Relaxed structures from a DFT study of interstitial N at the metastable form of the coincidence interface of Si-terminated NiSi2(111) with N-terminated TiN(111)

They can include metastable forms and reference structures, such as a clean host or a free molecule. Learned potentials proposed many of the starting structures, and made any amorphous part.

A slab (N49Ni36Si72Ti36), relaxed in r2SCAN with the first 45 atoms held:
193
Lattice="9.52 3.2978 0 -7.616 6.5957 0 0 0 37.06" pbc="T T F"
Ti 0.23 1.734 12.432
Ti 2.212 3.739 12.417
Ti -0.53 4.455 12.404
Ti -3.425 4.989 12.533
Ti -6.394 5.539 12.548
Ti -2.58 2.3 12.554
Ti 7.956 2.834 12.62
Ti 5.018 3.283 12.619
Ti 4.136 5.991 12.556
Ti 1.374 6.605 12.563
Ti -1.523 7.114 12.591
Ti -4.482 7.619 12.559
N 1.815 2.122 13.595
N -0.968 2.896 13.588
N 1.079 4.915 13.586
N 6.617 3.94 13.657
N -1.768 5.422 13.721
N 0.097 7.712 13.653
N -2.883 8.163 13.653
N 0.018 0.171 13.757
N -3.869 3.402 13.806
N 3.673 4.339 13.753
N -4.79 5.954 13.805
N 2.978 7.175 13.816
Si -5.063 4.414 14.689
Si 0.92 1.249 14.901
Si -1.271 4.122 14.89
Si 2.285 4.577 14.89
Si 6.45 4.294 15.331
Si 0.495 7.688 15.328
Si -3.096 7.839 15.33
Ni -3.22 3.271 15.869
Ni -4.995 6.576 15.873
Ni 2.54 6.683 15.871
Ni 0.652 3.313 16.087
Ni 8.339 3.252 16.106
Ni 4.474 3.402 16.109
Ni -1.339 6.583 16.13
Si -1.232 2.18 16.622
Si 2.574 2.246 16.631
Si 0.606 5.511 16.635
Si 6.363 2.216 16.683
Si -3.17 5.428 16.709
Si 4.391 5.565 16.71
Si 2.633 8.836 16.715
N 0.004 0.007 6.516
N 4.776 1.659 6.526
N 1.918 2.204 6.501
N -0.951 2.757 6.5
N -3.806 3.308 6.519
N 6.666 3.854 6.528
N 3.822 4.407 6.516
N 0.963 4.966 6.5
N -1.897 5.513 6.512
N -4.75 6.053 6.518
N 2.866 7.162 6.52
N 0.007 7.715 6.527
Ti 1.592 0.561 7.322
Ti -1.262 1.108 7.331
Ti 3.501 2.76 7.33
Ti 0.643 3.309 7.297
Ti -2.212 3.861 7.318
Ti -5.069 4.409 7.335
Ti 5.408 4.957 7.342
Ti 2.549 5.505 7.322
Ti -0.311 6.059 7.326
Ti -3.167 6.612 7.337
Ti 1.592 8.252 7.342
Ti 6.355 2.21 7.362
N 0.315 1.654 8.839
N 2.24 3.851 8.838
N -0.625 4.42 8.835
N -2.549 2.211 8.867
N 7.932 2.768 8.886
N 5.084 3.298 8.885
N -3.481 4.96 8.879
N -6.343 5.509 8.883
N 4.133 6.053 8.883
N 1.288 6.622 8.866
N -1.567 7.162 8.881
N -4.426 7.69 8.865
Ti 0.003 0.01 10.014
Ti 1.913 2.192 9.978
Ti -0.959 2.765 9.973
Ti -3.813 3.312 10.035
Ti 3.82 4.407 10.013
Ti 0.976 4.97 9.973
Ti -1.896 5.513 9.998
Ti -4.752 6.046 10.036
Ti 2.873 7.166 10.043
Ti 6.653 3.863 10.066
Ti 0.024 7.722 10.062
Ti -2.845 8.239 10.06
N 1.581 0.55 11.249
N 0.642 3.308 11.178
N -2.216 3.877 11.238
N 2.562 5.499 11.249
N 6.355 2.213 11.346
N 3.509 2.708 11.268
N -5.07 4.407 11.297
N 8.212 4.427 11.269
N 5.385 4.945 11.3
N -0.27 6.092 11.258
N -3.146 6.6 11.29
N 1.592 8.277 11.3
Si -3.197 3.299 18.178
Si -5.032 6.577 18.181
Si 2.565 6.648 18.181
Si 0.655 3.311 18.302
Si 8.323 3.32 18.312
Si 4.428 3.354 18.316
Si -1.274 6.561 18.331
Ni -1.297 2.231 19.026
Ni 2.566 2.16 19.032
Ni 6.368 2.219 19.008
Ni 0.688 5.541 19.035
Ni -3.179 5.469 19.082
Ni 4.433 5.544 19.08
Ni 2.593 8.812 19.086
Si 0.635 1.126 19.791
Si -5.065 4.41 19.849
Si -1.237 4.417 19.793
Si 2.55 4.389 19.788
Si 6.344 4.418 19.8
Si -3.144 7.689 19.8
Si 0.663 7.724 19.808
Si -1.268 2.22 21.359
Si 2.57 2.179 21.362
Si 6.371 2.216 21.354
Si -3.169 5.494 21.386
Si 0.669 5.523 21.363
Si 4.452 5.518 21.385
Si 2.566 8.807 21.392
Ni 0.632 1.124 22.123
Ni -1.232 4.428 22.121
Ni 2.556 4.372 22.113
Ni 6.357 4.407 22.138
Ni -3.123 7.696 22.131
Ni -5.073 4.405 22.177
Ni 0.645 7.72 22.151
Si -3.147 3.321 22.893
Si 0.646 3.308 22.923
Si 4.461 3.293 22.925
Si 8.265 3.316 22.933
Si -5.057 6.623 22.895
Si 2.541 6.581 22.9
Si -1.237 6.607 22.966
Si 0.666 1.103 24.5
Si -5.077 4.429 24.499
Si -1.251 4.428 24.479
Si 2.551 4.356 24.469
Si 6.368 4.406 24.478
Si -3.132 7.701 24.497
Si 0.654 7.711 24.506
Ni -5.035 6.63 25.148
Ni -3.147 3.336 25.167
Ni 0.645 3.3 25.232
Ni 4.471 3.306 25.233
Ni 2.524 6.556 25.173
Ni 8.274 3.307 25.254
Ni -1.224 6.592 25.304
Si -1.292 2.209 25.998
Si 4.454 5.532 25.951
Si 2.62 8.803 26.005
Si 2.575 2.151 26.14
Si 6.376 2.209 26.054
Si 0.658 5.474 26.102
Si -3.213 5.557 26.126
Si 0.563 3.188 27.528
Si -3.249 3.397 27.501
Si 2.47 6.544 27.549
Si 4.452 3.317 27.599
Si 8.308 3.352 27.698
Si -1.263 6.574 27.69
Ni -1.488 2.288 28.23
Ni 4.414 5.587 28.162
Ni 2.517 8.686 28.197
Ni -1.233 8.804 28.319
Ni 0.648 5.396 28.425
Ni 2.614 2.332 28.458
Ni -3.17 5.52 28.453
Si -5.177 6.626 28.819
Ni 0.501 1.205 28.917
Si -1.327 4.379 29.104
Si 6.26 4.412 29.097
Si 0.623 7.662 29.134
Si -3.069 7.787 29.145
Si 2.721 4.537 29.291
Si -4.67 4.132 29.589
Si 0.713 3.224 30.012
N -5.841 5.372 29.991
Si 2.061 9.315 30.398
Si 4.649 5.307 30.629

A slab (N49Ni36Si72Ti36), relaxed in r2SCAN with the first 45 atoms held:
193
Lattice="9.52 3.2978 0 -7.616 6.5957 0 0 0 37.06" pbc="T T F"
Ti 0.23 1.734 12.432
Ti 2.212 3.739 12.417
Ti -0.53 4.455 12.404
Ti -3.425 4.989 12.533
Ti -6.394 5.539 12.548
Ti -2.58 2.3 12.554
Ti 7.956 2.834 12.62
Ti 5.018 3.283 12.619
Ti 4.136 5.991 12.556
Ti 1.374 6.605 12.563
Ti -1.523 7.114 12.591
Ti -4.482 7.619 12.559
N 1.815 2.122 13.595
N -0.968 2.896 13.588
N 1.079 4.915 13.586
N 6.617 3.94 13.657
N -1.768 5.422 13.721
N 0.097 7.712 13.653
N -2.883 8.163 13.653
N 0.018 0.171 13.757
N -3.869 3.402 13.806
N 3.673 4.339 13.753
N -4.79 5.954 13.805
N 2.978 7.175 13.816
Si -5.063 4.414 14.689
Si 0.92 1.249 14.901
Si -1.271 4.122 14.89
Si 2.285 4.577 14.89
Si 6.45 4.294 15.331
Si 0.495 7.688 15.328
Si -3.096 7.839 15.33
Ni -3.22 3.271 15.869
Ni -4.995 6.576 15.873
Ni 2.54 6.683 15.871
Ni 0.652 3.313 16.087
Ni 8.339 3.252 16.106
Ni 4.474 3.402 16.109
Ni -1.339 6.583 16.13
Si -1.232 2.18 16.622
Si 2.574 2.246 16.631
Si 0.606 5.511 16.635
Si 6.363 2.216 16.683
Si -3.17 5.428 16.709
Si 4.391 5.565 16.71
Si 2.633 8.836 16.715
N 6.671 3.849 4.338
N 6.691 3.879 5.43
N 1.936 2.208 6.489
N -0.97 2.694 6.536
N 3.885 4.419 6.55
N 0.964 4.961 6.464
N -1.901 5.492 6.499
N -4.751 6.051 6.48
N 2.852 7.17 6.505
N -0.046 0.04 6.55
N 4.836 1.684 6.561
N 5.709 6.542 6.554
N -0.037 7.76 6.561
Ti 1.609 0.566 7.313
Ti 3.521 2.765 7.349
Ti 0.66 3.312 7.289
Ti -2.215 3.841 7.341
Ti -5.084 4.419 7.323
Ti 2.534 5.515 7.313
Ti -0.313 6.038 7.313
Ti -3.174 6.592 7.322
Ti 1.577 8.261 7.359
Ti -1.143 1.147 7.555
Ti 5.305 5.045 7.574
Ti -1.286 8.67 7.597
N 0.313 1.651 8.797
N 2.234 3.844 8.817
N -0.625 4.425 8.813
N 6.971 5.486 8.844
N 4.139 6.048 8.835
N 1.297 6.615 8.84
N -1.564 7.164 8.838
N -4.433 7.686 8.841
N 7.922 2.778 8.865
N 5.102 3.303 8.864
N -3.475 4.964 8.855
N -6.336 5.501 8.859
Ti 1.894 2.186 9.971
Ti -0.973 2.781 10.016
Ti 0.975 4.968 9.972
Ti -1.892 5.528 9.996
Ti -4.745 6.045 10.028
Ti 2.893 7.149 10.03
Ti 1.911 9.876 10.05
Ti 4.755 1.653 10.094
Ti -3.789 3.319 10.068
Ti 6.65 3.863 10.117
Ti 3.811 4.38 10.056
Ti 0.053 7.727 10.098
N 0.647 3.31 11.178
N -2.212 3.896 11.248
N 2.56 5.5 11.248
N -6.03 7.14 11.249
N -1.304 1.129 11.277
N 3.496 2.698 11.277
N -5.07 4.411 11.295
N 5.383 4.947 11.309
N -0.267 6.091 11.258
N -3.15 6.596 11.29
N 1.608 8.264 11.31
N 6.354 2.208 11.351
Si -3.191 3.299 18.177
Si -5.03 6.577 18.179
Si 2.566 6.65 18.179
Si 0.657 3.311 18.302
Si 8.324 3.32 18.314
Si 4.429 3.36 18.317
Si -1.274 6.564 18.33
Ni -1.289 2.229 19.033
Ni 2.569 2.159 19.029
Ni 6.363 2.221 19.013
Ni 0.687 5.544 19.03
Ni -3.178 5.467 19.079
Ni 4.437 5.554 19.083
Ni 2.597 8.811 19.088
Si 0.642 1.123 19.798
Si -1.236 4.419 19.792
Si 2.553 4.391 19.778
Si 6.346 4.424 19.801
Si -3.146 7.685 19.804
Si 0.662 7.727 19.805
Si -5.062 4.417 19.865
Si -1.261 2.222 21.364
Si 2.572 2.178 21.357
Si 6.364 2.225 21.357
Si -3.165 5.496 21.384
Si 0.67 5.529 21.354
Si 4.455 5.531 21.387
Si 2.568 8.807 21.393
Ni 0.643 1.116 22.14
Ni -1.228 4.433 22.12
Ni 2.559 4.375 22.095
Ni 6.358 4.422 22.141
Ni -3.129 7.693 22.141
Ni 0.637 7.728 22.147
Ni -5.065 4.421 22.206
Si -3.136 3.33 22.913
Si 0.649 3.312 22.905
Si 4.465 3.297 22.909
Si 8.259 3.324 22.933
Si -5.051 6.633 22.939
Si 2.537 6.585 22.875
Si -1.242 6.611 22.965
Si 2.555 4.373 24.439
Si 0.652 1.111 24.496
Si -5.068 4.435 24.513
Si -1.246 4.432 24.473
Si 6.373 4.423 24.484
Si -3.125 7.707 24.496
Si 0.632 7.724 24.492
Ni 2.512 6.557 25.145
Ni -3.135 3.349 25.208
Ni 0.645 3.306 25.214
Ni 4.476 3.305 25.213
Ni 8.262 3.33 25.262
Ni -1.238 6.605 25.311
Ni -5.037 6.654 25.255
Si 4.454 5.528 25.923
Si 2.565 8.777 25.92
Si -1.281 2.217 26.057
Si 2.58 2.238 26.083
Si 6.381 2.228 26.09
Si -3.17 5.542 26.118
Si 0.646 5.492 26.097
Si 0.604 3.243 27.499
Si 2.483 6.534 27.532
Si -3.179 3.394 27.586
Si 4.506 3.367 27.598
Si -1.247 6.62 27.721
Si -5.109 6.749 27.742
Si 8.355 3.355 27.773
Ni 4.446 5.601 28.115
Ni 2.621 8.651 28.099
Ni -1.372 2.305 28.322
Ni 6.4 2.249 28.365
Ni 2.629 2.403 28.363
Ni 0.647 5.436 28.423
Ni -3.213 5.571 28.417
Ni 0.652 1.064 28.903
Si -1.348 4.454 29.137
Si -3.151 7.795 29.092
Si 6.264 4.499 29.156
Si 0.723 7.727 29.188
Si -5.062 4.399 29.326
Si 2.695 4.564 29.286
Si 0.678 3.127 29.96
Si 2.489 9.07 30.338
Si 4.509 5.554 30.546

A slab (N49Ni36Si72Ti36), relaxed in r2SCAN with the first 45 atoms held:
193
Lattice="9.52 3.2978 0 -7.616 6.5957 0 0 0 37.06" pbc="T T F"
Ti 0.23 1.734 12.432
Ti 2.212 3.739 12.417
Ti -0.53 4.455 12.404
Ti -3.425 4.989 12.533
Ti -6.394 5.539 12.548
Ti -2.58 2.3 12.554
Ti 7.956 2.834 12.62
Ti 5.018 3.283 12.619
Ti 4.136 5.991 12.556
Ti 1.374 6.605 12.563
Ti -1.523 7.114 12.591
Ti -4.482 7.619 12.559
N 1.815 2.122 13.595
N -0.968 2.896 13.588
N 1.079 4.915 13.586
N 6.617 3.94 13.657
N -1.768 5.422 13.721
N 0.097 7.712 13.653
N -2.883 8.163 13.653
N 0.018 0.171 13.757
N -3.869 3.402 13.806
N 3.673 4.339 13.753
N -4.79 5.954 13.805
N 2.978 7.175 13.816
Si -5.063 4.414 14.689
Si 0.92 1.249 14.901
Si -1.271 4.122 14.89
Si 2.285 4.577 14.89
Si 6.45 4.294 15.331
Si 0.495 7.688 15.328
Si -3.096 7.839 15.33
Ni -3.22 3.271 15.869
Ni -4.995 6.576 15.873
Ni 2.54 6.683 15.871
Ni 0.652 3.313 16.087
Ni 8.339 3.252 16.106
Ni 4.474 3.402 16.109
Ni -1.339 6.583 16.13
Si -1.232 2.18 16.622
Si 2.574 2.246 16.631
Si 0.606 5.511 16.635
Si 6.363 2.216 16.683
Si -3.17 5.428 16.709
Si 4.391 5.565 16.71
Si 2.633 8.836 16.715
N 0.004 0.006 6.516
N 4.776 1.658 6.526
N 1.918 2.203 6.501
N -0.951 2.756 6.5
N -3.806 3.307 6.519
N 6.666 3.853 6.528
N 3.822 4.406 6.516
N 0.964 4.965 6.5
N -1.897 5.513 6.512
N -4.75 6.052 6.518
N 2.866 7.161 6.52
N 0.007 7.715 6.527
Ti 1.592 0.56 7.322
Ti -1.262 1.107 7.331
Ti 3.501 2.76 7.33
Ti 0.643 3.309 7.297
Ti -2.212 3.86 7.318
Ti -5.069 4.408 7.335
Ti 5.408 4.956 7.342
Ti 2.549 5.505 7.322
Ti -0.311 6.059 7.326
Ti -3.167 6.611 7.337
Ti 1.593 8.252 7.342
Ti 6.355 2.209 7.362
N 0.315 1.654 8.839
N 2.24 3.851 8.838
N -0.624 4.419 8.835
N -2.549 2.21 8.867
N 7.933 2.768 8.886
N 5.084 3.297 8.885
N -3.481 4.96 8.879
N -6.343 5.509 8.883
N 4.133 6.053 8.883
N 1.288 6.622 8.866
N -1.567 7.161 8.881
N -4.426 7.689 8.865
Ti 0.003 0.009 10.014
Ti 1.913 2.191 9.978
Ti -0.959 2.764 9.973
Ti -3.813 3.312 10.035
Ti 3.82 4.407 10.013
Ti 0.976 4.97 9.973
Ti -1.896 5.513 9.998
Ti -4.752 6.046 10.036
Ti 2.873 7.166 10.043
Ti 6.653 3.863 10.066
Ti 0.024 7.722 10.062
Ti -2.845 8.239 10.06
N 1.581 0.55 11.249
N 0.642 3.308 11.178
N -2.216 3.877 11.238
N 2.562 5.499 11.249
N 6.355 2.213 11.346
N 3.509 2.708 11.268
N -5.07 4.407 11.297
N 8.212 4.426 11.269
N 5.385 4.945 11.3
N -0.269 6.092 11.258
N -3.146 6.6 11.29
N 1.592 8.277 11.3
Si -3.192 3.299 18.178
Si -5.029 6.575 18.18
Si 2.564 6.651 18.181
Si 0.655 3.312 18.3
Si 8.323 3.322 18.313
Si 4.426 3.361 18.316
Si -1.273 6.565 18.331
Ni -1.289 2.23 19.037
Ni 2.566 2.16 19.026
Ni 6.362 2.224 19.012
Ni 0.686 5.541 19.031
Ni -3.173 5.467 19.082
Ni 4.434 5.555 19.084
Ni 2.594 8.815 19.088
Si 0.642 1.126 19.802
Si -1.235 4.417 19.8
Si 2.55 4.389 19.779
Si 6.345 4.425 19.801
Si -3.149 7.687 19.801
Si 0.66 7.726 19.799
Si -5.063 4.421 19.858
Si -1.265 2.22 21.367
Si 2.563 2.18 21.354
Si 6.357 2.224 21.354
Si -3.162 5.495 21.386
Si 0.666 5.521 21.355
Si 4.451 5.536 21.387
Si 2.559 8.812 21.392
Ni 0.639 1.123 22.15
Ni -1.226 4.422 22.14
Ni 2.556 4.373 22.096
Ni 6.352 4.42 22.142
Ni -3.14 7.695 22.133
Ni 0.629 7.72 22.135
Ni -5.07 4.434 22.193
Si -3.151 3.329 22.904
Si 0.655 3.311 22.936
Si 4.458 3.296 22.912
Si 8.256 3.318 22.919
Si -5.056 6.637 22.948
Si 2.536 6.588 22.861
Si -1.253 6.609 22.955
Si 2.549 4.371 24.444
Si 0.649 1.124 24.512
Si -5.076 4.444 24.497
Si -1.24 4.416 24.497
Si 6.369 4.424 24.48
Si -3.137 7.707 24.484
Si 0.623 7.712 24.478
Ni 2.515 6.561 25.121
Ni -3.163 3.349 25.192
Ni 4.471 3.304 25.217
Ni 8.262 3.315 25.237
Ni 0.663 3.308 25.278
Ni -1.259 6.599 25.293
Ni -5.043 6.662 25.272
Si 4.443 5.531 25.93
Si 2.561 8.764 25.913
Si -1.298 2.212 26.019
Si 2.572 2.235 26.121
Si 6.388 2.216 26.065
Si -3.186 5.532 26.117
Si 0.638 5.502 26.076
Si 2.461 6.54 27.512
Si 0.59 3.247 27.636
Si 4.529 3.337 27.567
Si -3.194 3.374 27.575
Si 8.348 3.34 27.735
Si -1.316 6.623 27.688
Si -5.14 6.73 27.763
Ni 4.406 5.594 28.143
Ni 2.604 8.64 28.08
Ni 6.396 2.233 28.344
Ni -1.351 2.303 28.282
Ni 0.526 5.523 28.342
Ni 2.659 2.331 28.412
Ni -3.268 5.546 28.422
Ni 0.598 0.97 28.976
Si 6.313 4.47 29.116
Si -3.137 7.765 29.141
N 1.432 3.868 29.223
Si -1.422 4.463 29.153
Si 0.716 7.743 29.175
Si 3.079 4.384 29.444
Si 4.423 7.683 29.351
Si 0.161 2.832 30.2
Si 2.517 8.984 30.363
Si 4.73 5.546 30.643

A slab (N49Ni36Si72Ti36), relaxed in r2SCAN with the first 45 atoms held:
193
Lattice="9.52 3.2978 0 -7.616 6.5957 0 0 0 37.06" pbc="T T F"
Ti 0.23 1.734 12.432
Ti 2.212 3.739 12.417
Ti -0.53 4.455 12.404
Ti -3.425 4.989 12.533
Ti -6.394 5.539 12.548
Ti -2.58 2.3 12.554
Ti 7.956 2.834 12.62
Ti 5.018 3.283 12.619
Ti 4.136 5.991 12.556
Ti 1.374 6.605 12.563
Ti -1.523 7.114 12.591
Ti -4.482 7.619 12.559
N 1.815 2.122 13.595
N -0.968 2.896 13.588
N 1.079 4.915 13.586
N 6.617 3.94 13.657
N -1.768 5.422 13.721
N 0.097 7.712 13.653
N -2.883 8.163 13.653
N 0.018 0.171 13.757
N -3.869 3.402 13.806
N 3.673 4.339 13.753
N -4.79 5.954 13.805
N 2.978 7.175 13.816
Si -5.063 4.414 14.689
Si 0.92 1.249 14.901
Si -1.271 4.122 14.89
Si 2.285 4.577 14.89
Si 6.45 4.294 15.331
Si 0.495 7.688 15.328
Si -3.096 7.839 15.33
Ni -3.22 3.271 15.869
Ni -4.995 6.576 15.873
Ni 2.54 6.683 15.871
Ni 0.652 3.313 16.087
Ni 8.339 3.252 16.106
Ni 4.474 3.402 16.109
Ni -1.339 6.583 16.13
Si -1.232 2.18 16.622
Si 2.574 2.246 16.631
Si 0.606 5.511 16.635
Si 6.363 2.216 16.683
Si -3.17 5.428 16.709
Si 4.391 5.565 16.71
Si 2.633 8.836 16.715
N 0.958 4.969 4.328
N 0.954 4.921 5.42
N 4.761 1.675 6.512
N 1.876 2.25 6.534
N -0.895 2.786 6.534
N -3.787 3.317 6.503
N 6.667 3.858 6.491
N -4.75 6.057 6.479
N 1.905 9.886 6.501
N 3.768 4.449 6.553
N -1.833 5.531 6.552
N 2.846 7.101 6.552
N -0.001 7.654 6.559
Ti 6.34 2.23 7.349
Ti 3.487 2.777 7.349
Ti -2.194 3.871 7.339
Ti -5.052 4.418 7.32
Ti 8.255 4.39 7.321
Ti 5.427 4.968 7.331
Ti -3.184 6.627 7.325
Ti -6.027 7.141 7.312
Ti 1.588 8.235 7.354
Ti 0.62 3.183 7.529
Ti 2.679 5.555 7.57
Ti -0.415 6.158 7.574
N 0.317 1.667 8.793
N 2.221 3.863 8.818
N -0.61 4.424 8.821
N 6.96 5.51 8.844
N 4.125 6.055 8.834
N 1.282 6.611 8.846
N -1.566 7.159 8.839
N -4.419 7.688 8.841
N 7.937 2.778 8.861
N 5.087 3.292 8.862
N -3.489 4.957 8.855
N -6.344 5.519 8.858
Ti 0.007 0.039 10.001
Ti 1.944 2.208 10.014
Ti -0.983 2.777 10.013
Ti 0.974 4.971 10.025
Ti -1.912 5.486 10.038
Ti -4.75 6.048 10.027
Ti 5.675 6.594 10.024
Ti 6.651 3.864 10.066
Ti 3.818 4.377 10.054
Ti 2.852 7.192 10.074
Ti 0.048 7.735 10.094
Ti -2.83 8.227 10.053
N 0.64 3.303 11.185
N -2.239 3.871 11.249
N -6.034 7.143 11.247
N 6.355 2.217 11.344
N 3.524 2.692 11.28
N -5.071 4.414 11.295
N 8.208 4.425 11.268
N 5.389 4.947 11.301
N 2.567 5.503 11.257
N -0.272 6.099 11.266
N -3.153 6.597 11.289
N 1.594 8.301 11.31
Si -3.192 3.298 18.177
Si -5.031 6.575 18.18
Si 2.565 6.648 18.179
Si 0.656 3.311 18.302
Si 8.324 3.318 18.314
Si 4.428 3.358 18.316
Si -1.275 6.564 18.331
Ni -1.289 2.227 19.032
Ni 2.567 2.157 19.029
Ni 6.362 2.22 19.013
Ni 0.687 5.542 19.03
Ni -3.179 5.466 19.08
Ni 4.436 5.552 19.083
Ni 2.596 8.808 19.089
Si 0.641 1.12 19.798
Si -1.237 4.417 19.791
Si 2.552 4.389 19.778
Si 6.346 4.422 19.801
Si -3.147 7.684 19.804
Si 0.661 7.725 19.805
Si -5.062 4.415 19.864
Si -1.262 2.219 21.363
Si 2.571 2.176 21.357
Si 6.362 2.222 21.357
Si -3.167 5.493 21.385
Si 0.669 5.526 21.354
Si 4.454 5.528 21.387
Si 2.567 8.803 21.394
Ni 0.641 1.113 22.14
Ni -1.23 4.43 22.12
Ni 2.557 4.372 22.095
Ni 6.357 4.419 22.141
Ni -3.131 7.69 22.141
Ni 0.635 7.725 22.147
Ni -5.067 4.418 22.206
Si -3.138 3.327 22.913
Si 0.648 3.309 22.905
Si 4.463 3.295 22.909
Si 8.258 3.321 22.933
Si -5.053 6.629 22.939
Si 2.535 6.582 22.875
Si -1.244 6.608 22.964
Si 2.553 4.369 24.439
Si 0.65 1.107 24.496
Si -5.07 4.431 24.513
Si -1.248 4.428 24.473
Si 6.371 4.419 24.485
Si -3.127 7.703 24.496
Si 0.629 7.72 24.492
Ni 2.51 6.553 25.145
Ni -3.137 3.344 25.208
Ni 0.643 3.302 25.214
Ni 4.473 3.301 25.214
Ni 8.26 3.326 25.263
Ni -1.24 6.602 25.31
Ni -5.039 6.65 25.255
Si 4.452 5.524 25.923
Si 2.563 8.774 25.92
Si -1.283 2.213 26.057
Si 2.578 2.234 26.083
Si 6.379 2.224 26.09
Si -3.172 5.538 26.117
Si 0.643 5.488 26.096
Si 0.602 3.239 27.499
Si 2.48 6.529 27.532
Si -3.182 3.39 27.587
Si 4.503 3.363 27.598
Si -1.25 6.617 27.72
Si -5.112 6.744 27.741
Si 8.353 3.35 27.773
Ni 4.443 5.598 28.115
Ni 2.618 8.647 28.099
Ni -1.375 2.3 28.322
Ni 6.397 2.245 28.366
Ni 2.626 2.398 28.363
Ni 0.644 5.432 28.422
Ni -3.216 5.566 28.416
Ni 0.65 1.06 28.903
Si -1.351 4.45 29.137
Si -3.154 7.791 29.091
Si 6.261 4.495 29.156
Si 0.72 7.723 29.188
Si -5.064 4.395 29.327
Si 2.691 4.559 29.286
Si 0.673 3.122 29.959
Si 2.486 9.065 30.338
Si 4.506 5.548 30.546
